Relaxed structures from a DFT study of an O vacancy holding one H in amorphous InGaZnO4

They can include metastable forms and reference structures, such as a clean host or a free molecule. Learned potentials proposed many of the starting structures, and made any amorphous part.

A periodic cell (Ga24HIn24O95Zn24, charge +1), relaxed in HSE06:
168
Lattice="12.855 0 0 0 12.855 0 0 0 12.855" pbc="T T T"
O 5.604 7.459 0.18
O 8.326 7.534 0.35
In 2.837 7.915 0.444
O 11.11 8.569 0.402
O 0.84 7.651 0.47
O 3.071 9.955 0.52
Zn 4.804 10.772 0.87
In 7.961 11.564 0.938
O 0.76 3.937 0.992
Ga 6.78 8.644 1.097
Zn 11.23 10.499 1.112
O 0.268 10.717 1.079
Ga 5.884 0.739 1.21
Zn 7.984 3.325 1.198
Zn 0.667 0.557 1.363
Ga 10.189 0.983 1.365
In 5.237 5.791 1.408
In 11.638 4.09 1.527
Zn 9.884 7.252 1.537
Zn 2.397 3.125 1.637
O 9.91 2.809 1.745
O 11.722 0.131 1.791
O 4.378 1.688 1.82
O 11.284 6.026 1.903
O 6.641 4.447 1.99
Zn 12.783 7.17 2.034
O 8.111 9.717 1.964
O 2.204 12.272 1.98
O 3.54 6.922 2.085
O 6.134 11.976 2.08
O 7.019 1.861 2.303
O 5.435 9.383 2.256
O 9.037 12.781 2.361
O 3.704 4.277 2.632
In 1.376 10.564 2.824
O 1.49 1.799 2.916
O 10.598 10.493 3.029
In 5.437 3.032 3.119
O 6.206 6.804 3.105
In 3.256 0.633 3.259
O 0.326 8.613 3.306
Ga 2.986 5.725 3.41
O 9.792 7.794 3.407
Ga 9.113 9.463 3.461
Zn 11.194 12.304 3.547
O 8.933 4.837 3.576
O 1.195 6.112 3.572
Zn 4.718 8.096 3.551
Zn 7.938 0.82 3.719
O 11.846 3.772 3.69
O 2.769 9.393 3.812
In 6.109 10.788 3.762
Zn 9.864 3.109 3.886
Ga 7.188 5.446 3.871
Zn 11.807 9.527 4.229
O 11.152 1.201 4.366
Ga 1.726 7.948 4.394
O 0.026 11.341 4.381
O 4.236 11.982 4.403
In 0.182 2.014 4.537
O 4.277 1.966 4.625
Ga 0.071 5.006 4.564
O 6.214 4.13 4.744
In 9.959 6.207 4.725
O 3.407 6.941 4.776
O 7.956 9.845 4.823
O 6.887 12.516 4.98
O 8.691 2.055 5.126
O 5.345 9.338 5.093
Zn 3.624 10.34 5.302
O 1.098 3.712 5.382
O 11.917 6.245 5.408
O 7.918 6.525 5.496
In 5.105 0.458 5.819
O 10.913 9.107 5.83
Zn 4.804 3.648 5.934
Zn 10.231 1.024 6.053
O 1.234 8.181 6.143
In 6.964 8.389 6.117
Zn 7.993 11.393 6.111
Ga 0.525 11.836 6.107
O 0.547 0.791 6.25
O 9.789 12.018 6.252
O 2.149 11.059 6.393
O 3.517 4.801 6.637
O 9.887 4.906 6.559
Zn 12.233 7.868 6.578
H 10.518 3.307 6.91
In 3.844 6.862 6.91
Ga 10.678 10.565 6.916
O 5.634 2.218 7
In 7.73 2.43 6.974
Ga 1.964 3.919 7.034
O 10.976 2.49 7.231
Ga 8.298 5.621 7.181
O 5.845 7.054 7.247
Ga 1.945 9.47 7.253
O 3.792 9.135 7.379
Zn 11.56 5.362 7.549
O 7.093 10.236 7.505
O 12.364 11.018 7.467
O 4.624 12.62 7.691
O 2.558 2.367 7.851
O 0.641 4.867 7.854
Zn 1.042 1.2 8.103
O 7.501 4.223 8.109
O 8.389 7.186 8.142
O 11.677 7.177 8.234
In 5.108 10.677 8.23
O 9.766 9.969 8.363
In 4.413 1.832 8.682
O 2.815 6.845 8.707
O 1.282 9.233 8.884
Zn 6.653 7.152 9.031
Ga 8.479 1.084 9.087
Ga 11.262 2.755 9.08
In 10.036 7.984 9.145
Ga 8.205 10.618 9.165
O 1.1 12.489 9.301
O 11.184 4.548 9.358
In 1.174 5.952 9.517
In 12.641 10.46 9.631
O 12.808 2.004 9.719
In 3.121 8.59 9.823
O 6.869 1.663 9.926
O 9.777 2.109 9.908
O 3.887 10.479 9.924
O 6.479 11.231 9.856
Zn 2.815 11.98 9.868
O 8.92 12.279 9.878
O 4.743 3.469 9.994
O 5.358 8.134 10.11
In 6.816 3.805 10.188
O 4.053 0.652 10.379
O 8.22 9.152 10.361
O 6.638 5.874 10.598
O 11.275 9.048 10.584
O 1.898 4.388 10.736
Ga 0.256 0.433 10.835
O 11.763 12.035 10.758
Ga 11.175 5.508 10.918
In 6.07 0.027 11.044
O 12.689 6.567 10.98
O 9.763 6.67 10.963
Zn 6.278 9.559 10.984
Ga 3.578 3.914 11.347
Ga 5.06 6.711 11.4
O 3.228 7.272 11.413
O 0.892 9.649 11.374
Ga 10.074 12.37 11.358
Zn 9.722 2.821 11.73
O 1.941 12.361 11.795
In 0.572 3.314 11.872
Zn 8.156 6.002 11.901
Ga 12.571 8.256 11.94
In 9.528 8.915 11.948
Ga 3.278 0.759 12.146
O 8.127 3.947 12.053
O 11.329 4.049 12.113
O 4.57 5.086 12.338
O 9.973 1.01 12.404
O 0.254 1.373 12.421
O 2.908 2.524 12.456
O 9.691 11.012 12.618
O 7.204 0.421 12.728
O 6.54 10.157 12.748
Ga 1.578 10.755 12.661
O 4.684 12.639 12.771

A periodic cell (Ga24HIn24O95Zn24, charge +1), relaxed in r2SCAN:
168
Lattice="12.855 0 0 0 12.855 0 0 0 12.855" pbc="T T T"
O 5.683 7.352 0.104
O 3.203 9.978 0.217
O 8.358 7.59 0.442
O 11.189 8.478 0.417
O 0.913 7.631 0.48
In 2.919 7.954 0.477
Zn 4.853 10.788 0.76
Ga 5.912 0.839 1.035
O 0.903 4.039 0.954
O 0.34 10.525 1.032
In 7.935 11.499 0.95
Zn 11.3 10.465 1.223
Ga 10.214 0.914 1.348
In 5.196 5.678 1.275
Ga 6.737 8.475 1.302
Zn 0.625 0.477 1.433
Zn 9.951 7.193 1.511
Zn 2.472 3.073 1.551
Zn 8.179 3.586 1.593
In 11.808 4.107 1.57
O 11.661 12.729 1.738
O 4.379 1.68 1.801
O 10.142 2.73 1.753
O 6.079 12.056 1.898
O 2.198 12.178 1.94
Zn 12.795 7.187 2.015
O 7.082 1.913 2.093
O 11.306 5.996 2.138
O 3.606 6.858 2.058
O 5.228 9.382 2.147
O 6.534 4.493 2.21
O 7.815 9.83 2.348
O 8.99 12.788 2.345
O 3.745 4.218 2.605
O 1.486 1.764 2.803
O 6.393 7.034 2.852
In 1.37 10.503 2.856
O 10.573 10.422 3.083
In 3.237 0.573 3.216
In 5.461 2.928 3.179
O 0.331 8.585 3.336
Ga 3.026 5.667 3.38
O 9.739 7.732 3.352
O 8.845 4.626 3.498
Zn 4.728 8.078 3.535
O 1.253 6.106 3.553
Ga 9.103 9.396 3.58
In 6.114 10.771 3.584
Zn 11.102 12.264 3.631
Zn 7.885 0.847 3.696
O 11.923 3.767 3.727
Ga 7.148 5.566 3.782
O 2.806 9.321 3.817
Zn 10.062 2.931 3.912
Zn 11.809 9.468 4.287
O 12.852 11.307 4.339
O 4.28 11.966 4.343
O 11.202 1.197 4.371
Ga 1.757 7.878 4.393
In 0.275 2.006 4.487
In 10.035 6.062 4.523
H 6.541 1.809 4.584
O 4.07 1.986 4.645
Ga 0.136 5.028 4.598
O 3.519 6.862 4.748
O 6.102 4.301 4.855
O 6.953 12.323 4.854
O 5.497 9.325 4.982
O 8.868 2.012 5.227
O 8.311 9.671 5.17
O 1.19 3.724 5.348
O 11.948 6.292 5.327
O 7.907 6.504 5.342
Zn 3.733 10.296 5.285
In 5.235 0.477 5.706
Zn 4.449 3.583 5.817
O 11.06 9.079 5.951
Ga 0.568 11.825 6.04
O 0.737 0.763 6.08
In 7.35 3.064 6.113
Zn 8.059 11.365 6.096
O 9.852 12.057 6.091
Zn 10.411 1.084 6.227
O 1.327 8.019 6.17
In 7.029 8.387 6.158
O 2.159 10.989 6.302
O 9.877 4.957 6.416
Zn 12.304 7.75 6.645
O 3.434 4.79 6.803
In 3.843 6.868 6.936
Ga 10.689 10.622 6.862
O 5.539 2.295 6.963
Ga 1.832 3.926 7.091
Ga 8.352 5.749 7.054
O 5.869 7.032 7.239
O 3.861 9.155 7.18
Ga 2.002 9.412 7.193
O 12.348 11.172 7.433
Zn 11.418 5.24 7.562
O 7.135 10.323 7.558
O 4.654 12.633 7.593
O 11.378 1.863 7.695
O 7.491 4.281 7.819
O 0.519 4.966 7.786
O 2.183 2.346 7.941
Zn 0.471 1.288 7.994
O 8.393 7.312 8.021
In 5.108 10.653 8.18
O 11.621 7.087 8.277
O 9.845 10.161 8.424
In 4.113 1.805 8.464
O 2.786 7.009 8.735
O 1.191 9.273 8.771
Zn 6.688 7.185 9.008
In 10.04 8.101 9.104
Ga 8.216 10.719 9.216
Ga 11.012 2.672 9.289
O 0.877 12.656 9.284
O 11.046 4.515 9.382
In 1.127 6.031 9.442
In 12.599 10.537 9.538
Zn 2.597 12.03 9.64
O 4.597 3.477 9.717
In 6.663 3.785 9.707
O 3.732 10.572 9.761
O 6.431 11.153 9.893
In 2.89 8.715 10.02
O 6.803 1.702 10.098
O 5.402 8.15 10.104
O 3.833 0.675 10.223
O 12.575 2.144 10.177
O 9.41 2.473 10.23
O 8.942 12.272 10.201
O 8.292 9.172 10.332
O 6.699 5.771 10.475
O 1.865 4.445 10.632
O 11.315 9.11 10.602
In 5.756 12.826 10.836
Ga 8.367 1.095 10.934
Ga 11.157 5.593 10.865
Ga 0.22 0.492 10.982
O 12.687 6.618 10.961
O 9.716 6.739 10.951
O 11.919 11.9 11.027
Zn 6.391 9.466 11.058
Ga 3.543 3.928 11.168
Ga 5.07 6.691 11.309
O 1.05 9.559 11.281
O 3.25 7.255 11.434
Ga 10.225 12.091 11.531
O 1.877 12.363 11.726
In 0.57 3.342 11.839
Ga 12.637 8.265 11.945
Ga 3.167 0.796 12.041
Zn 9.819 3.183 12.016
Zn 8.123 6.002 11.954
In 9.565 8.818 11.964
O 11.423 4.255 12.204
O 4.616 5.014 12.179
O 9.892 0.921 12.342
O 2.903 2.568 12.345
O 7.232 0.354 12.418
O 0.284 1.395 12.618
O 8.333 4.207 12.614
Ga 1.609 10.747 12.603
O 4.649 12.758 12.653
O 6.647 10.046 12.82
O 9.717 10.856 12.809

A periodic cell (Ga24HIn24O95Zn24, charge +1), relaxed in HSE06:
168
Lattice="12.855 0 0 0 12.855 0 0 0 12.855" pbc="T T T"
O 5.753 7.314 0.094
O 3.183 9.951 0.262
O 8.381 7.619 0.437
O 11.197 8.486 0.392
O 0.894 7.604 0.457
In 2.881 7.932 0.463
Zn 4.854 10.772 0.753
In 7.94 11.488 0.949
O 0.868 4 0.952
O 0.345 10.542 1.043
Ga 5.921 0.827 1.061
Zn 11.3 10.446 1.217
Ga 10.204 0.92 1.335
In 5.213 5.683 1.276
Ga 6.752 8.482 1.289
Zn 0.635 0.474 1.442
Zn 9.959 7.212 1.516
Zn 2.453 3.074 1.565
Zn 8.168 3.59 1.61
In 11.781 4.118 1.558
O 10.138 2.732 1.746
O 11.663 12.764 1.734
O 4.395 1.657 1.829
O 6.092 12.038 1.895
O 3.61 6.851 2.024
Zn 12.803 7.191 2.019
O 2.203 12.181 1.97
O 7.071 1.91 2.139
O 11.313 6.003 2.107
O 5.25 9.373 2.142
O 6.511 4.481 2.223
O 8.987 12.788 2.318
O 7.819 9.833 2.358
O 3.728 4.217 2.616
O 1.491 1.758 2.829
O 6.388 7.013 2.854
In 1.38 10.507 2.857
O 10.567 10.428 3.076
In 3.239 0.576 3.23
In 5.441 2.928 3.187
O 0.345 8.591 3.331
Ga 3.027 5.684 3.362
O 9.748 7.74 3.362
O 8.845 4.649 3.502
Zn 4.742 8.079 3.527
O 1.258 6.11 3.554
Ga 9.103 9.4 3.59
In 6.109 10.773 3.575
Zn 11.131 12.276 3.608
Zn 7.897 0.827 3.702
O 11.923 3.767 3.7
Ga 7.14 5.554 3.789
O 2.804 9.327 3.812
Zn 10.066 2.941 3.913
Zn 11.818 9.486 4.268
O 0.004 11.315 4.328
O 4.287 11.977 4.347
O 11.205 1.204 4.384
Ga 1.761 7.887 4.395
In 0.267 2.011 4.49
In 10.009 6.081 4.544
Ga 0.116 5.035 4.57
H 6.514 1.793 4.655
O 4.072 1.987 4.653
O 3.516 6.873 4.731
O 6.949 12.309 4.846
O 6.103 4.282 4.856
O 5.51 9.33 4.969
O 8.859 2.026 5.222
O 8.323 9.646 5.19
O 11.935 6.299 5.296
Zn 3.735 10.301 5.275
O 1.128 3.732 5.368
O 7.889 6.5 5.35
In 5.239 0.483 5.702
Zn 4.453 3.584 5.838
O 11.088 9.118 5.941
Ga 0.561 11.823 6.035
O 0.735 0.757 6.066
In 7.327 3.04 6.111
Zn 8.047 11.35 6.094
O 9.83 12.064 6.128
Zn 10.398 1.086 6.233
O 1.33 8.024 6.169
In 7.016 8.384 6.155
O 2.143 10.981 6.28
O 9.88 4.981 6.421
Zn 12.291 7.75 6.626
O 3.405 4.811 6.771
In 3.827 6.878 6.921
Ga 10.687 10.634 6.87
O 5.52 2.3 6.997
Ga 1.813 3.943 7.084
Ga 8.348 5.743 7.056
O 5.84 7.044 7.222
O 3.863 9.174 7.166
Ga 2.006 9.419 7.186
O 12.343 11.189 7.444
Zn 11.42 5.258 7.586
O 7.114 10.327 7.569
O 4.65 12.634 7.573
O 11.379 1.858 7.705
O 7.484 4.266 7.799
O 0.533 4.984 7.828
O 2.178 2.362 7.925
Zn 0.474 1.276 7.978
O 8.363 7.3 8.025
O 11.551 7.115 8.239
In 5.106 10.673 8.18
O 9.821 10.159 8.411
In 4.082 1.79 8.466
O 2.791 7.021 8.73
O 1.22 9.317 8.775
Zn 6.654 7.156 8.994
In 10.004 8.115 9.092
Ga 8.209 10.732 9.216
Ga 11.016 2.666 9.294
O 0.901 12.666 9.288
O 11.033 4.507 9.38
In 1.205 5.984 9.485
In 12.598 10.53 9.533
O 4.582 3.451 9.729
In 6.632 3.772 9.666
Zn 2.612 12.014 9.677
O 3.747 10.548 9.754
O 6.428 11.18 9.898
In 2.895 8.712 10.01
O 6.82 1.719 10.129
O 5.42 8.134 10.121
O 3.852 0.668 10.23
O 12.559 2.141 10.204
O 9.424 2.468 10.241
O 8.941 12.276 10.204
O 8.304 9.193 10.336
O 6.686 5.735 10.457
O 11.317 9.109 10.579
O 1.883 4.414 10.682
Ga 11.167 5.606 10.838
Ga 8.384 1.097 10.948
O 12.699 6.623 10.911
O 9.723 6.746 10.943
In 5.776 12.849 10.855
Ga 0.232 0.48 10.965
Zn 6.405 9.477 11.044
O 11.918 11.9 10.999
Ga 3.565 3.895 11.206
Ga 5.081 6.685 11.317
O 1.053 9.543 11.285
O 3.266 7.269 11.431
Ga 10.229 12.084 11.524
O 1.909 12.323 11.719
In 0.554 3.323 11.847
Zn 8.116 6.017 11.945
Ga 12.633 8.254 11.919
Zn 9.803 3.238 11.995
In 9.578 8.82 11.951
Ga 3.171 0.776 12.053
O 11.431 4.272 12.185
O 4.61 5.023 12.191
O 9.897 0.906 12.335
O 7.238 0.363 12.438
O 2.948 2.545 12.38
O 0.372 1.365 12.594
Ga 1.608 10.725 12.606
O 8.344 4.243 12.65
O 4.664 12.754 12.657
O 6.65 10.044 12.818
O 9.718 10.852 12.799
